Relaxed surfaces of GeMo3W25As (P4mm)

Miller indices refer to the conventional cell with roughly a = 3.2 Å, c = 47.0 Å. A slab's termination, or an adsorbate's site, needn't be the most stable one. Unless it was free, the lattice is the bulk crystal's, which may come from another functional.

A (001) slab (1 As, 1 Ge, 3 Mo and 25 W atoms), relaxed in r2SCAN with the first 24 atoms held:
30
Lattice="3.1795 0 0 0 3.1795 0 0 0 59.958" pbc="T T F"
W 1.59 1.59 11.82
W 0 0 13.388
W 1.59 1.59 14.979
W 0 0 16.552
W 1.59 1.59 18.143
W 0 0 19.717
W 1.59 1.59 21.303
W 0 0 22.882
W 1.59 1.59 24.465
W 0 0 26.043
W 1.59 1.59 27.624
W 0 0 29.206
W 1.59 1.59 30.786
W 0 0 32.368
W 1.59 1.59 33.948
W 0 0 35.529
W 1.59 1.59 37.111
W 0 0 38.693
W 1.59 1.59 40.276
W 0 0 41.856
W 1.59 1.59 43.438
W 0 0 45.02
W 1.59 1.59 46.598
W 0 0 48.184
Ge 0 0 7.343
Mo 1.59 1.59 8.697
W 0 0 10.215
Mo 1.59 1.59 49.731
Mo 0 0 51.281
As 1.59 1.59 52.606

A (110) slab (5 As, 5 Ge, 15 Mo and 125 W atoms), relaxed in r2SCAN:
150
Lattice="4.4964 0 0 0 46.953 0 0 0 23.7329" pbc="T T F"
Ge 2.248 0.602 6.698
As 0 44.592 6.84
Mo 0 1.595 7.389
W 2.248 3.088 7.483
W 0 4.598 7.464
W 2.248 6.123 7.476
W 0 7.687 7.455
W 2.248 9.239 7.467
W 0 10.808 7.454
W 2.248 12.382 7.457
W 0 13.953 7.455
W 2.248 15.525 7.455
W 0 17.096 7.456
W 2.248 18.67 7.454
W 0 20.242 7.455
W 2.248 21.813 7.453
W 0 23.386 7.454
W 2.248 24.957 7.455
W 0 26.53 7.455
W 2.248 28.103 7.454
W 0 29.675 7.453
W 2.248 31.244 7.452
W 0 32.817 7.452
W 2.248 34.383 7.458
W 0 35.945 7.465
W 2.248 37.499 7.461
W 0 39.062 7.488
W 2.248 40.59 7.486
Mo 0 42.067 7.472
Mo 2.248 43.644 7.472
Ge 0 46.907 9.385
As 2.248 45.234 9.453
Mo 2.248 1.323 9.576
W 0 2.916 9.627
W 0 6.079 9.644
W 2.248 7.67 9.63
W 0 9.237 9.628
W 2.248 10.817 9.62
W 0 12.384 9.619
W 2.248 13.956 9.618
W 0 15.528 9.618
W 2.248 17.099 9.618
W 0 18.671 9.617
W 2.248 20.242 9.617
W 0 21.814 9.617
W 2.248 23.385 9.617
W 0 24.957 9.617
W 2.248 26.528 9.617
W 0 28.1 9.617
W 2.248 29.671 9.617
W 0 31.242 9.617
W 2.248 32.814 9.618
W 0 34.384 9.625
W 2.248 35.963 9.627
W 0 37.542 9.635
W 2.248 39.123 9.645
Mo 2.248 42.267 9.617
Mo 0 43.991 9.563
W 2.248 4.521 9.653
W 0 40.71 9.653
Mo 0 1.231 11.866
W 2.248 2.848 11.866
W 0 4.464 11.866
W 2.248 6.051 11.866
W 0 7.655 11.866
W 2.248 9.226 11.866
W 0 10.809 11.866
W 2.248 12.378 11.866
W 0 13.954 11.866
W 2.248 15.525 11.866
W 0 17.097 11.866
W 2.248 18.67 11.866
W 0 20.242 11.866
W 2.248 21.814 11.866
W 0 23.386 11.866
W 2.248 24.957 11.866
W 0 26.53 11.866
W 2.248 28.101 11.866
W 0 29.672 11.866
W 2.248 31.243 11.866
W 0 32.816 11.866
W 2.248 34.388 11.866
W 0 35.961 11.866
W 2.248 37.543 11.866
W 0 39.131 11.866
W 2.248 40.75 11.866
Mo 0 42.312 11.866
Mo 2.248 44.02 11.866
As 0 45.222 11.866
Ge 2.248 46.919 11.866
W 0 2.916 14.106
W 2.248 4.521 14.08
W 0 6.079 14.089
W 2.248 7.67 14.103
W 0 9.237 14.105
W 2.248 10.817 14.113
W 0 12.384 14.114
W 2.248 13.956 14.115
W 0 15.528 14.115
W 2.248 17.099 14.115
W 0 18.671 14.116
W 2.248 20.242 14.116
W 0 21.814 14.116
W 2.248 23.385 14.116
W 0 24.957 14.116
W 2.248 26.528 14.116
W 0 28.1 14.116
W 2.248 29.671 14.116
W 0 31.242 14.116
W 2.248 32.814 14.115
W 0 34.384 14.108
W 2.248 35.963 14.106
W 0 37.542 14.098
W 2.248 39.123 14.088
W 0 40.71 14.079
Mo 2.248 42.267 14.116
Mo 2.248 1.323 14.157
Mo 0 43.991 14.17
As 2.248 45.234 14.28
Ge 0 46.907 14.348
W 0 39.062 16.245
W 2.248 40.59 16.247
Mo 0 1.595 16.344
W 2.248 3.088 16.25
W 0 4.598 16.269
W 2.248 6.123 16.257
W 0 7.687 16.278
W 2.248 9.239 16.266
W 0 10.808 16.279
W 2.248 12.382 16.276
W 0 13.953 16.278
W 2.248 15.525 16.278
W 0 17.096 16.276
W 2.248 18.67 16.279
W 0 20.242 16.278
W 2.248 21.813 16.279
W 0 23.386 16.279
W 2.248 24.957 16.278
W 0 26.53 16.278
W 2.248 28.103 16.279
W 0 29.675 16.279
W 2.248 31.244 16.281
W 0 32.817 16.281
W 2.248 34.383 16.275
W 0 35.945 16.268
W 2.248 37.499 16.272
Mo 0 42.067 16.261
Mo 2.248 43.644 16.261
As 0 44.592 16.893
Ge 2.248 0.602 17.035

A (111) slab (5 As, 5 Ge, 15 Mo and 125 W atoms), relaxed in r2SCAN with the first 56 atoms held:
150
Lattice="4.4964 0 0 2.2482 47.0067 0 0 0 25.8853" pbc="T T F"
W 4.496 26.414 10.887
W 2.248 27.993 10.962
W 4.496 29.574 11.038
W 2.248 31.154 11.114
W 4.496 32.734 11.189
W 2.248 34.313 11.265
W 4.496 35.894 11.341
W 2.248 37.473 11.416
W 4.496 39.049 11.492
W 2.248 40.634 11.568
Mo 4.496 42.138 11.64
Mo 2.248 43.853 11.722
As 4.496 45.033 11.778
Mo 2.248 1.03 11.922
Ge 2.248 46.766 11.861
W 4.496 2.652 12
W 2.248 4.204 12.074
W 4.496 5.77 12.149
W 2.248 7.36 12.225
W 4.496 8.93 12.3
W 2.248 10.519 12.377
W 4.496 12.091 12.452
W 2.248 13.676 12.528
W 4.496 15.253 12.603
W 2.248 16.834 12.679
W 4.496 18.411 12.754
W 2.248 19.99 12.83
W 4.496 21.57 12.906
W 2.248 23.148 12.981
W 4.496 24.728 13.057
W 2.248 26.307 13.132
W 4.496 27.886 13.208
W 2.248 29.466 13.284
W 4.496 31.046 13.359
W 2.248 32.627 13.435
W 4.496 34.205 13.511
W 2.248 35.786 13.586
W 4.496 37.366 13.662
W 2.248 38.942 13.737
W 4.496 40.527 13.813
Mo 2.248 42.03 13.885
Mo 4.496 43.745 13.967
As 2.248 44.925 14.024
Ge 4.496 46.658 14.107
Mo 4.496 0.922 14.168
W 2.248 2.545 14.245
W 4.496 4.096 14.32
W 2.248 5.662 14.395
W 4.496 7.252 14.471
W 2.248 8.823 14.546
W 4.496 10.412 14.622
W 2.248 11.984 14.697
W 4.496 13.569 14.773
W 2.248 15.145 14.849
W 4.496 16.726 14.925
W 2.248 18.303 15
Ge 4.495 0.6 6.733
Mo 2.247 1.564 7.468
W 4.496 3.053 7.608
W 2.248 4.568 7.663
W 4.496 6.093 7.754
W 2.248 7.65 7.814
W 4.496 9.199 7.904
W 2.247 10.762 7.974
W 4.496 12.334 8.055
W 2.248 13.906 8.132
W 4.496 15.48 8.207
W 2.248 17.055 8.285
W 4.496 18.632 8.359
W 2.249 20.21 8.434
W 4.496 21.785 8.51
W 2.248 23.363 8.586
W 4.496 24.94 8.66
W 2.248 26.522 8.736
W 4.496 28.101 8.81
W 2.248 29.681 8.885
W 4.496 31.255 8.959
W 2.248 32.832 9.031
As 2.249 44.658 8.992
W 4.497 34.402 9.104
W 2.248 35.964 9.181
W 4.496 37.525 9.244
W 2.248 39.086 9.342
W 4.497 40.623 9.406
Ge 4.496 46.845 9.429
Mo 2.248 42.105 9.474
Mo 4.497 43.748 9.601
Mo 4.496 1.277 9.66
W 2.248 2.794 9.746
W 4.497 4.399 9.849
W 2.248 5.93 9.922
W 4.496 7.523 9.987
W 2.248 9.077 10.065
W 4.496 10.657 10.136
W 2.248 12.224 10.212
W 4.496 13.799 10.288
W 2.248 15.374 10.362
W 4.496 16.949 10.438
W 2.248 18.527 10.513
W 4.497 20.103 10.588
W 2.248 21.681 10.664
W 4.496 23.258 10.739
W 2.248 24.837 10.814
W 4.497 19.882 15.073
W 2.248 21.46 15.148
W 4.496 23.039 15.223
W 2.248 24.616 15.299
W 4.497 26.194 15.373
W 2.248 27.772 15.449
W 4.497 29.349 15.525
W 2.249 30.926 15.599
W 4.497 32.5 15.674
W 2.248 34.074 15.745
W 4.497 35.649 15.822
W 2.248 37.225 15.895
W 4.497 38.798 15.964
W 2.248 40.371 16.044
Mo 4.497 41.919 16.139
Mo 2.248 0.985 16.333
Mo 2.249 43.564 16.277
W 4.496 2.498 16.401
As 4.497 44.885 16.426
W 2.247 4.043 16.498
W 4.496 5.58 16.546
W 2.248 7.163 16.643
W 4.497 8.723 16.696
W 2.248 10.303 16.782
W 4.497 11.88 16.848
W 2.248 13.461 16.926
Ge 2.248 46.869 16.906
W 4.496 15.039 17.001
W 2.249 16.618 17.076
W 4.497 18.199 17.152
W 2.248 19.778 17.226
W 4.497 21.357 17.301
W 2.248 22.935 17.376
W 4.496 24.513 17.453
W 2.248 26.092 17.528
W 4.497 27.669 17.603
W 2.249 29.244 17.68
W 4.497 30.818 17.756
W 2.249 32.39 17.834
W 4.497 33.959 17.906
W 2.249 35.517 17.982
W 4.497 37.07 18.063
W 2.249 38.631 18.123
W 4.497 40.158 18.197
Mo 2.249 41.642 18.298
Mo 4.498 43.191 18.337
As 2.25 44.165 18.994

A (105) slab (4 As, 4 Ge, 12 Mo and 100 W atoms), relaxed in r2SCAN with the first 40 atoms held:
120
Lattice="3.1795 0 0 0 49.5712 0 0 0 25.8854" pbc="T T F"
W 0 4.656 11.383
W 1.59 9.669 11.402
W 0 14.668 11.416
W 1.59 19.669 11.431
W 0 24.672 11.446
Mo 1.59 49.222 11.366
W 1.59 29.675 11.462
W 0 34.679 11.478
W 1.59 39.68 11.492
Mo 0 44.745 11.529
W 1.59 2.661 12.385
W 0 7.653 12.397
W 1.59 12.663 12.415
W 0 17.662 12.43
W 1.59 22.665 12.445
W 0 27.667 12.46
W 1.59 32.672 12.477
W 0 37.676 12.492
Mo 1.59 42.609 12.484
Ge 0 47.507 12.464
W 0 0.68 13.393
W 1.59 5.653 13.399
W 0 10.65 13.412
W 1.59 15.657 13.429
W 0 20.658 13.444
As 1.59 45.354 13.414
W 1.59 25.66 13.459
W 0 30.663 13.475
W 1.59 35.668 13.491
W 0 40.673 13.507
W 0 3.636 14.394
W 1.59 8.65 14.413
W 0 13.648 14.427
W 1.59 18.65 14.442
Mo 1.59 48.202 14.378
W 0 23.653 14.458
W 1.59 28.656 14.473
W 0 33.659 14.489
W 1.59 38.66 14.504
Mo 0 43.725 14.54
As 1.59 47.577 7.247
W 0 2.709 7.559
W 1.59 7.646 7.583
W 0 12.63 7.604
W 1.59 17.628 7.619
W 0 22.629 7.636
W 1.59 27.63 7.652
W 0 32.631 7.667
W 1.59 37.622 7.677
W 0 42.657 7.717
Mo 1.59 0.827 8.322
W 0 5.753 8.395
W 1.59 10.745 8.406
W 0 15.744 8.42
W 1.59 20.743 8.436
W 0 25.746 8.452
W 1.59 30.748 8.469
W 0 35.748 8.484
W 1.59 40.75 8.516
Mo 0 45.941 8.51
Ge 0 48.547 9.274
W 1.59 3.714 9.365
W 0 8.7 9.379
W 1.59 13.696 9.395
W 0 18.698 9.411
W 1.59 23.699 9.426
W 0 28.702 9.442
Mo 1.59 43.692 9.396
W 1.59 33.703 9.458
W 0 38.7 9.468
W 0 1.672 10.382
W 1.59 6.677 10.404
W 0 11.675 10.423
W 1.59 16.674 10.437
As 1.59 46.444 10.354
W 0 21.676 10.453
W 1.59 26.678 10.469
W 0 31.68 10.486
W 1.59 36.682 10.504
W 0 41.684 10.511
W 1.59 1.632 15.384
W 0 6.636 15.385
W 1.59 11.643 15.405
W 0 16.644 15.421
W 1.59 21.647 15.435
W 0 26.648 15.451
W 1.59 31.652 15.467
W 0 36.652 15.48
Mo 1.59 41.625 15.491
Ge 0 46.428 15.51
W 1.59 4.617 16.425
W 0 9.618 16.431
W 1.59 14.621 16.447
W 0 19.623 16.462
W 1.59 24.625 16.478
W 0 29.628 16.494
W 1.59 34.629 16.512
W 0 39.618 16.531
W 0 49.154 16.457
As 1.59 44.354 16.638
W 0 2.534 17.372
W 1.59 7.573 17.407
W 0 12.574 17.421
W 1.59 17.577 17.438
Mo 1.59 47.066 17.382
W 0 22.579 17.452
W 1.59 27.579 17.467
W 0 32.58 17.484
W 1.59 37.587 17.489
Mo 0 42.501 17.48
W 1.59 0.659 18.199
W 0 5.689 18.204
W 1.59 10.689 18.223
W 0 15.691 18.238
W 1.59 20.694 18.252
W 0 25.696 18.27
W 1.59 30.695 18.285
W 0 35.692 18.298
Mo 1.59 40.583 18.34
Ge 0 45.311 18.66

A (112) slab (5 As, 5 Ge, 15 Mo and 125 W atoms), relaxed in r2SCAN with the first 64 atoms held:
150
Lattice="4.4964 0 0 0 47.1678 0 0 0 28.0025" pbc="T T F"
W 2.248 21.496 11.69
As 2.248 44.986 11.681
W 0 23.069 11.84
Ge 0 46.713 11.846
Mo 2.248 0.812 11.967
W 2.248 24.644 11.991
W 0 2.429 12.122
W 0 26.217 12.142
W 2.248 3.975 12.27
W 2.248 27.791 12.292
W 0 5.536 12.42
W 0 29.366 12.443
W 2.248 7.12 12.571
W 2.248 30.94 12.594
W 0 8.686 12.721
W 0 32.515 12.745
W 2.248 10.269 12.873
W 2.248 34.089 12.895
W 0 11.836 13.023
W 0 35.664 13.046
W 2.248 13.415 13.174
W 2.248 37.238 13.197
W 0 14.986 13.325
W 0 38.809 13.347
W 2.248 16.562 13.476
W 2.248 40.388 13.499
W 0 18.134 13.626
Mo 0 41.887 13.642
W 2.248 19.707 13.777
Mo 2.248 43.596 13.806
W 0 21.282 13.928
As 0 44.772 13.919
W 2.248 22.855 14.078
Ge 2.248 46.499 14.084
Mo 0 0.597 14.205
W 0 24.429 14.229
W 2.248 2.214 14.36
W 2.248 26.003 14.38
W 0 3.761 14.508
W 0 27.576 14.53
W 2.248 5.321 14.658
W 2.248 29.151 14.681
W 0 6.906 14.809
W 0 30.726 14.832
W 2.248 8.471 14.959
W 2.248 32.301 14.983
W 0 10.055 15.111
W 0 33.874 15.133
W 2.248 11.621 15.261
W 2.248 35.45 15.284
W 0 13.201 15.412
W 0 37.024 15.435
W 2.248 14.772 15.563
W 2.248 38.594 15.585
W 0 16.348 15.714
W 0 40.174 15.737
W 2.248 17.919 15.864
Mo 2.248 41.672 15.88
W 0 19.493 16.015
Mo 0 43.381 16.044
W 2.248 21.067 16.166
As 2.248 44.557 16.157
W 0 22.641 16.316
Ge 0 46.285 16.322
Ge 0 0.769 6.598
Mo 2.248 1.603 7.496
W 0 3.068 7.755
W 2.248 4.575 7.874
W 0 6.088 8.04
W 2.248 7.635 8.181
W 0 9.173 8.344
W 2.248 10.728 8.487
W 0 12.293 8.64
W 2.248 13.856 8.793
W 0 15.422 8.944
W 2.248 16.992 9.096
W 0 18.563 9.246
W 2.248 20.136 9.394
Ge 2.248 47.021 9.415
W 0 21.707 9.545
Mo 0 1.178 9.727
W 2.248 23.279 9.695
W 0 24.851 9.844
W 2.248 2.678 9.864
W 2.248 26.425 9.996
W 0 4.288 10.057
W 0 27.997 10.146
W 2.248 5.807 10.203
W 0 7.398 10.345
W 2.248 29.574 10.298
W 0 31.145 10.448
W 2.248 8.941 10.498
W 0 10.517 10.643
W 2.248 32.724 10.601
W 0 34.291 10.746
W 2.248 12.078 10.792
W 0 13.647 10.942
W 2.248 35.862 10.896
W 0 37.421 11.031
W 2.248 15.216 11.092
W 0 16.784 11.242
W 2.248 38.994 11.211
W 0 40.519 11.337
W 2.248 18.356 11.393
W 0 19.926 11.542
Mo 2.248 42.04 11.467
Mo 0 43.621 11.738
Mo 2.248 0.536 16.33
W 0 2.035 16.51
W 2.248 24.211 16.464
W 0 25.783 16.612
W 2.248 3.592 16.679
W 0 5.115 16.8
W 2.248 27.354 16.763
W 0 28.925 16.914
W 2.248 6.704 16.978
W 0 8.258 17.103
W 2.248 30.494 17.064
W 0 32.064 17.213
W 2.248 9.837 17.262
W 0 11.407 17.402
W 2.248 33.629 17.359
W 0 35.203 17.509
W 2.248 12.987 17.556
W 0 14.561 17.707
W 2.248 36.762 17.655
W 0 38.343 17.794
W 2.248 16.136 17.858
W 2.248 39.886 17.944
W 0 17.712 18.009
W 2.248 19.285 18.159
Mo 0 41.462 18.153
W 0 20.859 18.31
Mo 2.248 43.002 18.292
W 2.248 22.431 18.459
As 0 44.324 18.546
W 0 24.004 18.611
W 2.248 25.578 18.759
W 0 27.15 18.91
W 2.248 28.717 19.063
W 0 30.283 19.216
W 2.248 31.845 19.368
W 0 33.405 19.513
W 2.248 34.952 19.66
W 0 36.496 19.811
W 2.248 38.047 19.946
W 0 39.575 20.087
Mo 2.248 41.032 20.282
Mo 0 42.573 20.449
As 2.248 43.383 21.269

A (112) slab (5 As, 5 Ge, 15 Mo and 125 W atoms), relaxed in r2SCAN with the first 54 atoms held:
150
Lattice="4.4964 0 0 0 47.1678 0 0 0 25.7793" pbc="T T F"
W 0 13.201 10.942
W 0 37.024 10.965
W 2.248 14.772 11.092
W 2.248 38.594 11.115
W 0 16.348 11.243
W 0 40.174 11.267
W 2.248 17.919 11.394
Mo 2.248 41.672 11.41
W 0 19.493 11.545
Mo 0 43.381 11.574
W 2.248 21.067 11.695
As 2.248 44.557 11.686
W 0 22.641 11.846
Ge 0 46.285 11.852
Mo 2.248 0.383 11.973
W 2.248 24.215 11.997
W 0 2 12.128
W 0 25.788 12.147
W 2.248 3.546 12.276
W 2.248 27.362 12.298
W 0 5.107 12.425
W 0 28.937 12.449
W 2.248 6.692 12.577
W 2.248 30.511 12.6
W 0 8.257 12.727
W 0 32.087 12.751
W 2.248 9.841 12.879
W 2.248 33.66 12.901
W 0 11.407 13.029
W 0 35.235 13.052
W 2.248 12.987 13.18
W 2.248 36.81 13.203
W 0 14.558 13.33
W 0 38.38 13.353
W 2.248 16.134 13.481
W 2.248 39.96 13.505
W 0 17.705 13.632
Mo 0 41.458 13.648
W 2.248 19.279 13.783
Mo 2.248 43.167 13.812
W 0 20.853 13.933
As 0 44.343 13.924
W 2.248 22.426 14.084
Ge 2.248 46.07 14.09
Mo 0 0.169 14.211
W 0 24.001 14.235
W 2.248 1.786 14.366
W 2.248 25.574 14.385
W 0 3.332 14.514
W 0 27.148 14.536
W 2.248 4.893 14.663
W 2.248 28.723 14.687
W 0 6.477 14.815
W 0 30.297 14.838
Ge 0 0.194 6.777
Mo 2.248 1.126 7.55
W 0 23.247 7.588
W 2.248 24.72 7.676
W 0 2.609 7.76
W 0 26.296 7.789
W 2.248 4.121 7.886
W 2.248 27.814 7.908
W 0 5.637 8.05
W 0 29.384 8.058
W 2.248 7.19 8.18
W 2.248 30.922 8.208
W 0 8.728 8.343
W 0 32.496 8.369
W 2.248 10.28 8.486
W 2.248 34.059 8.516
W 0 11.846 8.641
W 0 35.623 8.67
W 2.248 13.411 8.796
W 2.248 37.179 8.803
W 0 14.992 8.95
As 0 44.319 8.882
W 0 38.735 8.971
W 2.248 16.563 9.109
W 2.248 40.271 9.108
Mo 0 41.748 9.245
W 0 18.154 9.261
W 2.248 19.721 9.394
Ge 2.248 46.475 9.426
W 0 21.299 9.485
Mo 2.248 43.382 9.45
W 2.248 22.826 9.558
Mo 0 0.734 9.724
W 0 24.448 9.773
W 2.248 2.246 9.884
W 2.248 26.016 9.918
W 0 3.843 10.063
W 0 27.603 10.07
W 2.248 5.369 10.208
W 2.248 29.163 10.216
W 0 6.956 10.347
W 0 30.738 10.369
W 2.248 8.505 10.5
W 2.248 32.301 10.517
W 0 10.079 10.645
W 0 33.873 10.672
W 2.248 11.639 10.795
W 2.248 35.444 10.82
W 2.248 8.047 14.958
W 2.248 31.858 14.983
W 0 9.619 15.113
W 0 33.427 15.129
W 2.248 11.192 15.26
W 2.248 34.994 15.281
W 0 12.755 15.41
W 0 36.567 15.427
W 2.248 14.332 15.564
W 2.248 38.133 15.571
W 0 15.89 15.709
W 0 39.701 15.725
W 2.248 17.478 15.862
Mo 2.248 41.24 15.894
W 0 19.045 16.007
Mo 0 42.881 16.111
W 2.248 20.669 16.222
W 0 22.194 16.293
As 2.248 44.19 16.321
Mo 2.248 0.124 16.376
W 2.248 23.774 16.386
W 0 1.633 16.517
W 0 25.343 16.518
W 2.248 3.171 16.687
W 2.248 26.933 16.671
W 0 4.704 16.808
W 0 28.506 16.83
Ge 0 46.147 16.899
W 2.248 6.282 16.975
W 2.248 30.086 16.984
W 0 7.836 17.1
W 0 31.653 17.142
W 2.248 9.421 17.264
W 2.248 33.216 17.285
W 0 10.989 17.401
W 0 34.764 17.435
W 2.248 12.569 17.569
W 2.248 36.305 17.588
W 0 14.111 17.719
W 0 37.862 17.719
W 2.248 15.681 17.87
W 2.248 39.382 17.866
W 0 17.199 17.993
Mo 0 40.862 18.037
W 2.248 18.774 18.104
W 0 20.246 18.192
Mo 2.248 42.407 18.15
As 0 43.351 18.851

A (113) slab (5 As, 5 Ge, 15 Mo and 125 W atoms), relaxed in r2SCAN with the first 90 atoms held:
150
Lattice="4.4964 0 0 2.2482 47.4349 0 0 0 30.071" pbc="T T F"
W 2.248 15.008 11.801
W 4.496 30.979 11.824
Ge 2.248 46.77 11.821
Mo 2.248 0.594 12.002
W 4.496 16.575 12.026
W 2.248 32.545 12.049
W 4.496 2.202 12.233
W 2.248 18.138 12.251
W 4.496 34.11 12.273
W 2.248 3.74 12.453
W 4.496 19.703 12.475
W 2.248 35.676 12.498
W 4.496 5.292 12.676
W 2.248 21.268 12.7
W 4.496 37.242 12.723
W 2.248 6.867 12.903
W 4.496 22.833 12.925
W 2.248 38.803 12.948
W 4.496 8.424 13.126
W 2.248 24.398 13.15
W 4.496 40.374 13.173
W 2.248 9.998 13.353
W 4.496 25.963 13.375
Mo 2.248 41.864 13.387
W 4.496 11.556 13.576
W 2.248 27.527 13.599
Mo 4.496 43.563 13.631
W 2.248 13.127 13.802
W 4.496 29.094 13.824
As 2.248 44.733 13.799
W 4.496 14.689 14.026
W 2.248 30.659 14.049
Ge 4.496 46.45 14.046
Mo 4.496 0.274 14.227
W 2.248 16.256 14.251
W 4.496 32.226 14.274
W 2.248 1.882 14.458
W 4.496 17.819 14.476
W 2.248 33.79 14.499
W 4.496 3.42 14.679
W 2.248 19.383 14.701
W 4.496 35.356 14.724
W 2.248 4.972 14.902
W 4.496 20.949 14.926
W 2.248 36.922 14.949
W 4.496 6.547 15.128
W 2.248 22.513 15.15
W 4.496 38.483 15.173
W 2.248 8.104 15.352
W 4.496 24.079 15.375
W 2.248 40.054 15.399
W 4.496 9.679 15.578
W 2.248 25.643 15.6
Mo 4.496 41.544 15.613
W 2.248 11.236 15.802
W 4.496 27.208 15.825
Mo 2.248 43.244 15.857
W 4.496 12.807 16.027
W 2.248 28.774 16.05
As 4.496 44.413 16.025
W 2.248 14.369 16.252
W 4.496 30.34 16.275
Ge 2.248 46.13 16.272
W 4.496 15.936 16.477
W 2.248 31.906 16.5
Mo 4.496 47.39 16.452
W 4.496 1.563 16.683
W 2.248 17.499 16.701
W 4.496 33.47 16.724
W 2.248 3.1 16.904
W 4.496 19.063 16.926
W 2.248 35.037 16.949
W 4.496 4.652 17.127
W 2.248 20.629 17.151
W 4.496 36.602 17.174
W 2.248 6.228 17.354
W 4.496 22.194 17.376
W 2.248 38.164 17.398
W 4.496 7.784 17.577
W 2.248 23.759 17.601
W 4.496 39.735 17.624
W 2.248 9.359 17.803
W 4.496 25.324 17.825
Mo 2.248 41.225 17.838
W 4.496 10.917 18.027
W 2.248 26.888 18.05
Mo 4.496 42.924 18.082
W 2.248 12.487 18.253
W 4.496 28.454 18.275
As 2.248 44.093 18.25
Ge 4.497 0.854 6.582
Mo 2.248 1.634 7.523
W 4.496 3.066 7.902
W 2.248 4.565 8.092
W 4.497 6.064 8.326
W 2.248 7.599 8.538
W 4.496 9.125 8.774
W 2.248 10.667 8.991
W 4.497 12.22 9.217
W 2.248 13.774 9.44
Ge 4.496 47.293 9.377
Mo 4.496 1.099 9.725
W 4.497 15.33 9.666
W 2.248 16.888 9.891
W 2.248 2.596 9.975
W 4.496 18.45 10.115
W 4.496 4.172 10.265
W 2.248 20.012 10.341
W 2.248 5.685 10.477
W 4.497 21.574 10.566
W 4.496 7.258 10.693
W 2.248 23.14 10.794
W 2.248 8.79 10.918
W 4.496 24.708 11.019
W 4.496 10.354 11.138
W 2.248 26.28 11.245
W 2.248 11.902 11.358
W 4.496 27.852 11.464
W 4.496 13.46 11.581
W 2.248 29.417 11.683
W 4.496 14.047 18.394
W 2.248 30.005 18.494
W 2.248 15.61 18.612
W 4.496 31.565 18.716
W 4.496 17.183 18.831
W 2.248 33.117 18.935
W 2.248 18.753 19.056
W 4.496 34.679 19.159
W 4.497 20.322 19.282
W 2.248 36.224 19.379
W 2.248 21.888 19.508
W 4.497 37.794 19.593
W 4.496 23.452 19.735
W 2.248 39.32 19.808
W 2.248 25.016 19.96
Mo 4.497 40.881 20.114
W 4.496 26.578 20.185
W 2.248 28.135 20.412
Mo 2.248 42.362 20.38
W 4.496 29.691 20.637
As 4.497 43.659 20.654
W 2.248 31.244 20.861
W 4.496 32.794 21.078
W 2.248 34.327 21.302
W 4.497 35.861 21.521
W 2.248 37.396 21.733
W 4.496 38.912 21.937
Mo 2.248 40.352 22.219
Mo 4.497 41.894 22.477
As 2.249 42.61 23.384

A (104) slab (4 As, 4 Ge, 12 Mo and 100 W atoms), relaxed in r2SCAN with the first 44 atoms held:
120
Lattice="3.1795 0 0 0 48.6449 0 0 0 26.8338" pbc="T T F"
W 1.59 20.499 11.321
W 0 38.538 11.266
W 0 2.458 11.376
W 0 15.505 11.615
W 1.59 33.542 11.56
Mo 1.59 46.107 11.669
W 1.59 10.514 11.911
W 0 28.546 11.854
W 1.59 23.551 12.148
Mo 0 41.648 12.109
W 0 5.512 12.203
W 0 18.557 12.442
W 1.59 36.591 12.386
W 1.59 0.529 12.5
W 1.59 13.566 12.737
W 0 31.599 12.681
Ge 0 44.463 12.871
W 0 8.567 13.03
W 1.59 26.604 12.975
Mo 1.59 39.576 13.194
W 1.59 3.579 13.326
W 0 21.61 13.269
W 0 34.653 13.508
W 1.59 16.615 13.563
W 0 47.259 13.628
W 1.59 29.658 13.802
W 0 11.622 13.858
As 1.59 42.373 13.952
W 0 24.661 14.095
W 1.59 6.632 14.153
W 0 37.707 14.335
W 0 1.627 14.444
W 1.59 19.667 14.39
W 1.59 32.711 14.629
W 0 14.674 14.684
Mo 1.59 45.276 14.738
W 0 27.715 14.922
W 1.59 9.683 14.979
W 1.59 22.719 15.216
Mo 0 40.817 15.177
W 0 4.681 15.272
W 0 17.726 15.511
W 1.59 35.76 15.455
W 1.59 48.343 15.569
W 1.59 18.17 7.634
W 0 36.228 7.584
W 0 0.235 7.672
As 1.59 44.241 7.667
W 0 13.216 7.943
W 1.59 31.257 7.883
W 1.59 8.237 8.228
W 0 26.269 8.167
W 1.59 21.32 8.438
W 0 39.337 8.382
W 0 3.287 8.471
W 1.59 34.406 8.508
Mo 1.59 47.076 8.522
W 0 16.373 8.557
W 0 29.427 8.798
W 1.59 11.386 8.855
Mo 0 42.667 8.995
W 0 6.412 9.143
W 1.59 24.446 9.084
W 0 19.407 9.342
W 1.59 37.437 9.305
W 1.59 1.402 9.407
W 0 32.434 9.603
W 1.59 14.394 9.659
Ge 0 45.317 9.654
W 1.59 27.449 9.897
W 0 9.415 9.956
Mo 1.59 40.46 10.007
W 1.59 4.421 10.228
W 0 22.448 10.17
W 1.59 17.433 10.517
W 0 35.47 10.462
W 0 48.053 10.56
W 0 12.451 10.817
W 1.59 30.487 10.76
As 1.59 43.255 10.817
W 0 25.488 11.044
W 1.59 7.455 11.101
W 0 30.77 15.732
W 1.59 12.739 15.789
W 1.59 25.775 16.014
Ge 0 43.594 15.992
W 0 7.74 16.072
W 0 20.791 16.315
Mo 1.59 38.795 16.259
W 1.59 2.755 16.377
W 0 33.804 16.601
W 1.59 15.778 16.661
W 0 46.375 16.772
W 0 10.779 16.935
W 1.59 28.81 16.877
W 1.59 5.794 17.229
W 0 23.831 17.172
As 1.59 41.552 17.198
W 0 36.823 17.439
W 0 0.772 17.533
W 1.59 18.819 17.491
W 0 13.781 17.749
W 1.59 31.808 17.689
Mo 1.59 44.345 17.834
W 1.59 8.802 18.035
W 0 26.837 17.976
Mo 0 39.786 18.245
W 0 3.811 18.328
W 1.59 21.853 18.274
W 1.59 34.932 18.345
W 0 16.903 18.393
W 1.59 47.521 18.455
W 0 29.989 18.609
W 1.59 11.958 18.666
W 0 6.972 18.946
W 1.59 25.008 18.89
W 0 20.055 19.197
Mo 1.59 37.993 19.17
Ge 0 42.644 19.164
W 1.59 2.015 19.255
